Relaxed structures: P63/mmc CuScO2(11-20) on Pm-3m BaSnO3(100)

1 cell of CuScO2(11-20) on 4 of BaSnO3(100), with [1-100] along [011]; the film is strained by +4.8% and +2.5% in the plane and −2.1% along its normal. The learned potential PET-MAD placed the film on the substrate, for up to three pairs of terminations. DFT then relaxed up to 6 Å on each side of the interface, with the rest of the substrate held and the rest of the film rigid, and the same atoms of each slab alone.

The interface (20 Ba, 24 Cu, 108 O, 24 Sc and 20 Sn atoms), relaxed in r2SCAN+rVV10:
196
Lattice="4.1233 4.1233 0 -8.2465 8.2465 0 0 0 51.2" pbc="T T F"
O 2.059 2.06 6.785
O -2.065 6.183 6.785
O 2.059 6.183 6.785
O -2.065 10.307 6.785
Ba -4.122 4.122 6.909
Ba 0.001 4.122 6.909
Ba -8.245 8.245 6.909
Ba -4.122 8.245 6.909
O 0 2.06 8.845
Sn 2.06 2.059 8.824
O -2.061 4.122 8.845
O 2.062 4.122 8.845
O -4.123 6.183 8.845
Sn -2.063 6.183 8.824
O 0 6.183 8.845
Sn 2.061 6.183 8.824
O -6.184 8.245 8.845
O -2.061 8.245 8.845
O -4.123 10.306 8.845
Sn -2.063 10.306 8.824
O -2.063 2.062 10.895
O 2.061 2.062 10.895
Ba -0.003 4.12 10.924
Ba 4.121 4.12 10.924
O -6.186 6.185 10.895
O -2.063 6.185 10.895
Ba -4.126 8.244 10.924
Ba -0.002 8.244 10.924
Sn -2.062 2.062 12.958
O 0 2.062 12.958
Sn 2.062 2.062 12.958
O -2.062 4.123 12.958
O 2.062 4.123 12.958
Sn -6.185 6.185 12.958
O -4.123 6.185 12.958
Sn -2.062 6.185 12.958
O 0 6.185 12.958
O -6.185 8.246 12.958
O -2.062 8.246 12.958
O -4.123 10.308 12.958
Ba 0 0 15.02
O -2.062 2.062 15.02
O 2.062 2.062 15.02
Ba -4.123 4.123 15.02
Ba 0 4.123 15.02
O -6.185 6.185 15.02
O -2.062 6.185 15.02
Ba -4.123 8.246 15.02
Sn -2.062 2.062 17.081
O 0 2.062 17.081
Sn 2.062 2.062 17.081
O -2.062 4.123 17.081
O 2.062 4.123 17.081
Sn -6.185 6.185 17.081
O -4.123 6.185 17.081
Sn -2.062 6.185 17.081
O 0 6.185 17.081
O -6.185 8.246 17.081
O -2.062 8.246 17.081
O -4.123 10.308 17.081
Ba 0 0 19.143
O -2.062 2.062 19.143
O 2.062 2.062 19.143
Ba -4.123 4.123 19.143
Ba 0 4.123 19.143
O -6.185 6.185 19.143
O -2.062 6.185 19.143
Ba -4.123 8.246 19.143
O 2.027 4.111 21.131
O -0.014 6.178 21.071
O -2.068 4.098 21.21
Sn -6.173 6.204 21.247
Sn -2.058 6.179 21.181
Sn 2.029 6.165 21.186
O -2.073 8.25 21.197
Sn -6.166 10.311 21.216
O -4.113 10.338 21.169
O -0.01 2.016 21.275
O -4.109 6.184 21.256
O -6.156 8.27 21.253
Ba -0.035 4.089 23.11
O 1.797 6.037 23.24
O -1.86 6.149 23.224
Ba -0.114 8.28 23.238
Ba -4.102 12.324 23.227
O 2.209 2.266 23.315
Ba -3.987 8.327 23.34
O -2.134 10.281 23.329
O -0.141 2.124 24.864
O -6.177 8.416 24.945
O -4.04 6.136 24.995
O -2.375 4.007 25.142
Sn -1.988 5.928 25.238
Sn 1.779 2.081 25.348
Sn 2.026 6.165 25.251
O -2.039 7.848 25.497
O 2.251 4.027 25.622
O 0.02 5.513 25.632
Sn -5.836 6.548 25.602
O -3.507 10.033 26.049
O -2.223 2.24 27.334
O -5.054 7.624 27.323
Sc -2.933 8.429 27.277
O 0.964 2.263 27.405
Sc 1.087 4.39 27.372
Cu 0.503 7.695 27.546
O -0.894 8.9 27.556
Cu -6.106 9.103 27.75
Sc -0.734 2.107 28.81
O 2.647 4.223 28.82
O -2.867 6.913 28.835
O -0.271 4.264 28.876
Cu -1.588 5.583 28.891
Sc -4.933 6.228 28.882
O -2.994 9.805 28.943
Cu -4.327 11.092 28.924
O 0.636 2.128 30.427
Sc 1.262 4.235 30.442
O 1.905 6.335 30.377
Cu 0.577 7.659 30.388
Sc -2.878 8.342 30.427
Cu -6.287 9.059 30.435
O -4.988 7.739 30.462
O -0.773 8.945 30.497
Sc -0.831 2.19 31.979
O 2.677 4.188 31.979
O -0.189 4.285 31.98
Cu -1.511 5.6 31.998
Sc -4.954 6.292 31.998
O -2.833 6.903 32.005
O -2.943 9.789 32.005
Cu -4.266 11.096 31.984
O 0.611 2.121 33.553
Sc 1.24 4.227 33.554
O 1.865 6.335 33.555
O -4.993 7.726 33.554
Cu 0.551 7.665 33.554
Sc -2.882 8.355 33.554
Cu -6.312 9.05 33.553
O -0.774 8.985 33.555
Sc -0.822 2.166 35.126
O 2.672 4.183 35.125
O -0.197 4.273 35.127
Cu -1.51 5.604 35.126
Sc -4.944 6.293 35.127
O -2.836 6.923 35.127
O -2.931 9.787 35.127
Cu -4.251 11.112 35.125
O 0.611 2.121 36.697
Sc 1.24 4.227 36.698
O 1.865 6.335 36.699
O -4.993 7.726 36.699
Cu 0.551 7.665 36.698
Sc -2.882 8.355 36.699
Cu -6.312 9.05 36.697
O -0.774 8.985 36.699
Sc -0.822 2.166 38.27
O 2.672 4.183 38.269
O -0.197 4.273 38.271
Cu -1.51 5.604 38.27
Sc -4.944 6.293 38.271
O -2.836 6.923 38.271
O -2.931 9.787 38.271
Cu -4.251 11.112 38.269
O 0.611 2.121 39.841
Sc 1.24 4.227 39.842
O 1.865 6.335 39.843
O -4.993 7.726 39.843
Cu 0.551 7.665 39.842
Sc -2.882 8.355 39.843
Cu -6.312 9.05 39.841
O -0.774 8.985 39.843
Sc -0.823 2.166 41.335
Sc -4.945 6.293 41.337
O 2.668 4.192 41.395
O -0.192 4.265 41.395
Cu -1.536 5.577 41.42
O -2.848 6.925 41.395
O -2.92 9.785 41.395
Cu -4.229 11.13 41.418
Cu -3.51 3.604 42.872
Cu -6.381 8.98 42.873
O 0.626 2.111 42.954
O 1.848 6.347 42.955
O -5.001 7.743 42.958
O -0.767 8.966 42.956
Sc 1.239 4.227 43.094
Sc -2.882 8.353 43.095
Sc -0.824 2.165 44.323
Cu -1.68 5.434 44.266
Sc -4.945 6.292 44.324
Cu -4.083 11.275 44.268
O -0.369 4.146 44.414
O 2.844 4.309 44.417
O -2.966 6.748 44.417
O -2.8 9.958 44.417

The strained slab of P63/mmc CuScO2(11-20) alone (24 Cu, 48 O and 24 Sc atoms), relaxed in r2SCAN+rVV10:
96
Lattice="4.1233 4.1233 0 -8.2465 8.2465 0 0 0 30.24" pbc="T T F"
O 0.786 2.241 6.617
O 1.69 6.192 6.617
O -4.859 7.889 6.617
O -0.908 8.794 6.616
Sc 1.238 4.216 6.714
Cu 0.377 7.479 6.74
Sc -2.884 8.343 6.714
Cu -6.144 9.204 6.74
Sc -0.824 2.156 7.928
Sc -4.944 6.28 7.927
O 2.691 4.158 8.084
O -0.213 4.274 8.084
O -2.825 6.89 8.084
O -2.941 9.793 8.085
Cu -1.446 5.655 8.171
Cu -4.323 11.025 8.171
O 0.615 2.119 9.632
O 1.864 6.314 9.632
Cu 0.524 7.624 9.602
O -4.979 7.717 9.632
O -0.785 8.966 9.632
Cu -6.288 9.059 9.603
Sc 1.24 4.214 9.701
Sc -2.881 8.34 9.701
Sc -0.823 2.155 11.166
O 2.678 4.161 11.204
O -0.197 4.27 11.205
Cu -1.497 5.602 11.201
Sc -4.944 6.28 11.166
O -2.827 6.903 11.205
O -2.936 9.778 11.205
Cu -4.269 11.076 11.201
O 0.613 2.107 12.765
Sc 1.242 4.213 12.765
O 1.867 6.321 12.766
O -4.991 7.712 12.766
Cu 0.553 7.651 12.766
Sc -2.88 8.341 12.766
Cu -6.31 9.036 12.765
O -0.772 8.971 12.766
Sc -0.82 2.152 14.338
O 2.675 4.169 14.337
O -0.194 4.259 14.338
Cu -1.508 5.59 14.338
Sc -4.942 6.279 14.338
O -2.833 6.91 14.339
O -2.929 9.773 14.338
Cu -4.249 11.098 14.337
O 0.613 2.107 15.909
Sc 1.242 4.213 15.91
O 1.867 6.321 15.91
O -4.991 7.712 15.91
Cu 0.553 7.651 15.91
Sc -2.88 8.341 15.91
Cu -6.31 9.036 15.909
O -0.772 8.971 15.911
Sc -0.82 2.152 17.482
O 2.675 4.169 17.481
O -0.194 4.259 17.483
Cu -1.508 5.59 17.482
Sc -4.942 6.279 17.482
O -2.833 6.91 17.483
O -2.929 9.773 17.482
Cu -4.249 11.098 17.481
O 0.613 2.107 19.053
Sc 1.242 4.213 19.054
O 1.867 6.321 19.055
O -4.991 7.712 19.055
Cu 0.553 7.651 19.054
Sc -2.88 8.341 19.054
Cu -6.31 9.036 19.053
O -0.772 8.971 19.055
Sc -0.821 2.152 20.547
Sc -4.943 6.279 20.548
O 2.67 4.179 20.606
O -0.19 4.252 20.607
Cu -1.534 5.564 20.632
O -2.846 6.911 20.607
O -2.918 9.771 20.607
Cu -4.227 11.117 20.629
Cu -3.508 3.591 22.083
Cu -6.379 8.966 22.085
O 0.628 2.097 22.166
O 1.851 6.333 22.167
O -4.999 7.729 22.17
O -0.765 8.952 22.168
Sc 1.241 4.213 22.305
Sc -2.88 8.339 22.306
Sc -0.822 2.151 23.535
Cu -1.678 5.42 23.478
Sc -4.943 6.278 23.536
Cu -4.081 11.262 23.48
O -0.367 4.132 23.626
O 2.846 4.295 23.628
O -2.964 6.734 23.629
O -2.798 9.944 23.629

The interface (20 Ba, 24 Cu, 108 O, 24 Sc and 20 Sn atoms), relaxed in r2SCAN+rVV10:
196
Lattice="4.1233 4.1233 0 -8.2465 8.2465 0 0 0 51.2" pbc="T T F"
O -0.001 2.059 6.771
Sn 2.06 2.06 6.79
O -2.059 4.122 6.771
O 2.064 4.122 6.771
O -4.124 6.182 6.771
Sn -2.063 6.184 6.79
O -0.001 6.182 6.771
Sn 2.06 6.184 6.79
O -6.182 8.245 6.771
O -2.059 8.245 6.771
O -4.124 10.306 6.771
Sn -2.063 10.307 6.79
O 2.062 2.061 8.816
Ba -0.002 4.12 8.763
O -2.062 6.184 8.816
O 2.062 6.184 8.816
Ba -4.125 8.243 8.763
Ba -0.002 8.243 8.763
O -2.062 10.307 8.816
Ba -4.125 12.366 8.763
O 0.001 2.061 10.872
O -2.059 4.122 10.873
O 2.064 4.122 10.873
O -4.122 6.184 10.872
Sn -2.061 6.183 10.878
O 0.001 6.184 10.872
Sn 2.062 6.183 10.878
O -6.183 8.245 10.873
O -2.059 8.245 10.873
Sn -6.184 10.306 10.878
O -4.123 10.308 10.872
Sn -2.061 10.306 10.878
Ba 0 0 12.933
O -2.062 2.062 12.933
O 2.062 2.062 12.933
Ba -4.123 4.123 12.933
Ba 0 4.123 12.933
O -6.185 6.185 12.933
O -2.062 6.185 12.933
Ba -4.123 8.246 12.933
Sn -2.062 2.062 14.994
O 0 2.062 14.994
Sn 2.062 2.062 14.994
O -2.062 4.123 14.994
O 2.062 4.123 14.994
Sn -6.185 6.185 14.994
O -4.123 6.185 14.994
Sn -2.062 6.185 14.994
O 0 6.185 14.994
O -6.185 8.246 14.994
O -2.062 8.246 14.994
O -4.123 10.308 14.994
Ba 0 0 17.056
O -2.062 2.062 17.056
O 2.062 2.062 17.056
Ba -4.123 4.123 17.056
Ba 0 4.123 17.056
O -6.185 6.185 17.056
O -2.062 6.185 17.056
Ba -4.123 8.246 17.056
Sn -2.062 2.062 19.118
O 0 2.062 19.118
Sn 2.062 2.062 19.118
O -2.062 4.123 19.118
O 2.062 4.123 19.118
Sn -6.185 6.185 19.118
O -4.123 6.185 19.118
Sn -2.062 6.185 19.118
O 0 6.185 19.118
O -6.185 8.246 19.118
O -2.062 8.246 19.118
O -4.123 10.308 19.118
Ba 0 -0.001 21.159
O -2.061 2.062 21.192
O 2.062 2.061 21.163
Ba -4.123 4.123 21.159
Ba -0.002 4.121 21.151
O -2.061 6.184 21.163
Ba -4.122 8.248 21.151
O -2.063 10.306 21.192
O 0.015 2.09 23.242
Sn 2.062 2.061 23.227
O -2.032 4.137 23.243
O 2.062 4.096 23.218
O -4.096 6.184 23.217
Sn -2.062 6.184 23.227
O -0.027 6.184 23.219
O -2.091 8.231 23.243
O -6.185 8.272 23.218
O -4.138 10.277 23.243
Sn -6.178 6.19 23.255
Sn 2.055 6.178 23.255
Ba -0.005 4.117 25.145
Ba -4.118 8.25 25.145
Ba 4.123 4.121 25.217
Ba 0 8.245 25.217
O 1.993 6.114 25.251
O -6.114 6.253 25.251
O 2.061 2.06 25.381
O -2.062 6.183 25.381
Sc -2.06 6.181 27.432
Sc -6.184 10.304 27.432
O 0.029 1.533 27.487
O -2.58 4.146 27.485
O -1.536 8.214 27.487
O -4.15 10.823 27.485
Cu -1.414 2.701 27.602
Cu -2.706 9.656 27.604
Sc 0.004 8.239 28.847
Sc -4.12 12.362 28.848
O 1.999 3.516 28.88
Cu 0.699 4.812 28.949
O -0.597 6.112 28.877
O -3.52 6.244 28.88
Cu -4.816 7.544 28.949
O -6.115 8.84 28.877
Cu -1.354 2.757 30.433
Cu -2.761 9.596 30.434
O -0.025 1.436 30.489
O -2.675 4.084 30.488
Sc -2.058 6.176 30.491
O -1.44 8.268 30.489
Sc -6.18 10.3 30.491
O -4.089 10.918 30.488
O 2.009 3.488 32.026
Cu 0.681 4.79 32.027
O -0.622 6.117 32.024
O -3.492 6.233 32.026
Cu -4.796 7.559 32.028
Sc 0.003 8.237 32.012
O -6.121 8.864 32.026
Sc -4.118 12.362 32.013
O -0.042 1.424 33.592
Cu -1.361 2.748 33.591
O -2.684 4.066 33.591
Sc -2.055 6.172 33.591
O -1.43 8.28 33.592
Cu -2.744 9.61 33.592
Sc -6.177 10.3 33.592
O -4.069 10.93 33.593
O 2.02 3.486 35.164
Cu 0.701 4.81 35.163
O -0.623 6.128 35.163
O -3.492 6.218 35.164
Cu -4.806 7.548 35.164
Sc 0.007 8.234 35.163
O -6.131 8.868 35.164
Sc -4.116 12.361 35.164
O -0.042 1.424 36.736
Cu -1.361 2.748 36.735
O -2.684 4.066 36.735
Sc -2.055 6.172 36.736
O -1.43 8.28 36.736
Cu -2.744 9.61 36.736
Sc -6.177 10.3 36.736
O -4.069 10.93 36.737
O 2.02 3.486 38.308
Cu 0.701 4.81 38.307
O -0.623 6.128 38.307
O -3.492 6.218 38.309
Cu -4.806 7.548 38.308
Sc 0.007 8.234 38.308
O -6.131 8.868 38.309
Sc -4.116 12.361 38.308
O -0.042 1.424 39.88
Cu -1.361 2.748 39.879
O -2.684 4.066 39.879
Sc -2.055 6.172 39.88
O -1.43 8.28 39.881
Cu -2.744 9.61 39.88
Sc -6.177 10.3 39.88
O -4.069 10.93 39.881
O 2.032 3.483 41.433
O -0.627 6.137 41.432
O -3.487 6.21 41.433
Sc 0.005 8.234 41.373
O -6.144 8.87 41.433
Sc -4.117 12.361 41.374
Cu 0.722 4.829 41.455
Cu -4.831 7.522 41.458
Cu -1.43 2.678 42.911
Cu -2.682 9.672 42.909
O -0.05 1.442 42.996
O -2.67 4.056 42.992
O -1.447 8.292 42.993
O -4.062 10.911 42.994
Sc -2.057 6.172 43.131
Sc -6.178 10.297 43.132
Cu 0.869 4.974 44.306
Cu -4.975 7.379 44.303
Sc 0.004 8.233 44.361
Sc -4.117 12.36 44.362
O 2.151 3.656 44.455
O -3.665 6.09 44.452
O -0.452 6.254 44.454
O -6.261 8.693 44.455
